Relaxed point defects in LaAu5 (P6/mmm)

Each is one defect in a periodic cell, named by the atoms that it adds and removes. Nearby atoms may have rearranged, and its site needn't be the most stable one. Unless it was free, the lattice is the bulk crystal's, which may come from another functional.

One La vacancy (Au40La7), relaxed in r2SCAN:
47
Lattice="0 0 -9.4537 -5.561 -9.632 0 -5.561 9.632 0" pbc="T T T"
La -2.864 -4.784 -9.4
La -5.549 0.087 -9.4
La -2.796 4.841 -9.446
Au -5.585 -4.816 -7.205
Au -6.964 -2.411 -7.163
Au -4.187 -2.439 -7.209
Au -6.918 2.406 -7.209
Au -4.16 2.428 -7.205
Au -5.554 4.825 -7.163
Au -1.445 -2.483 -7.08
Au -8.251 0.009 -7.08
Au -2.871 -0.018 -7.125
Au -1.411 2.442 -7.079
Au -9.672 2.477 -7.125
Au -4.174 7.228 -7.135
Au -5.499 -6.427 -4.782
Au -5.563 -3.22 -4.756
Au -2.833 -1.593 -4.768
Au -2.808 1.548 -4.782
Au -8.327 1.656 -4.768
Au -5.554 3.207 -4.756
Au -8.397 -1.701 -4.75
Au -5.452 6.42 -4.75
La -5.636 -0.018 -4.625
La -2.74 4.745 -4.63
La -8.289 4.871 -4.625
La -5.537 9.589 -4.473
Au -8.376 -0.07 -2.487
Au -1.314 2.274 -2.468
Au -6.875 7.218 -2.487
Au -7.272 -2.595 -2.368
Au -4.17 -2.542 -2.369
Au -3.056 -0.033 -2.407
Au -6.837 2.34 -2.369
Au -9.567 2.629 -2.407
Au -5.24 5 -2.368
Au -5.699 -4.843 -2.331
Au -4.08 2.513 -2.331
Au -5.487 9.501 -1.332
Au -5.653 -3.105 -0.087
Au -8.576 -1.505 -0.098
Au -2.601 -1.543 -0.072
Au -8.486 1.48 -0.072
Au -5.608 3.342 -0.087
Au -5.532 6.674 -0.098
Au -5.565 -6.655 -0.039
Au -2.578 1.491 -0.039

One Au vacancy (Au39La8), relaxed in r2SCAN:
47
Lattice="0 0 -9.4537 -5.561 -9.632 0 -5.561 9.632 0" pbc="T T T"
Au -5.5 -6.423 -9.411
Au -5.622 -3.209 -9.411
Au -8.342 -1.566 -9.432
La -11.108 0 -9.416
La -5.575 0 -9.416
Au -8.342 1.566 -9.432
Au -5.622 3.209 -9.411
Au -5.5 6.423 -9.411
Au -6.954 -7.199 -7.09
Au -5.561 -4.816 -7.09
Au -4.168 -2.433 -7.09
Au -9.75 -2.021 -7.09
Au -6.933 -2.021 -7.09
Au -2.781 0 -7.09
Au -9.75 2.021 -7.09
Au -6.933 2.021 -7.09
Au -4.168 2.433 -7.09
Au -5.561 4.816 -7.09
Au -6.954 7.199 -7.09
Au -5.5 -6.423 -4.769
Au -5.622 -3.209 -4.769
La -11.108 0 -4.764
La -5.575 0 -4.764
Au -5.622 3.209 -4.769
Au -5.5 6.423 -4.769
La -2.781 -4.783 -4.694
Au -8.342 -1.566 -4.749
Au -2.781 -1.592 -4.724
Au -8.342 1.566 -4.749
Au -2.781 1.592 -4.724
La -2.781 4.783 -4.694
Au -6.957 -7.195 -2.363
Au -4.175 -7.219 -2.363
Au -5.561 -4.816 -2.363
Au -6.947 -2.413 -2.363
Au -4.165 -2.437 -2.363
Au -8.342 0 -2.363
Au -2.781 0 -2.363
Au -6.947 2.413 -2.363
Au -4.165 2.437 -2.363
Au -5.561 4.816 -2.363
Au -6.957 7.195 -2.363
Au -4.175 7.219 -2.363
La -2.781 -4.783 -0.033
Au -2.781 -1.592 -0.003
Au -2.781 1.592 -0.003
La -2.781 4.783 -0.033
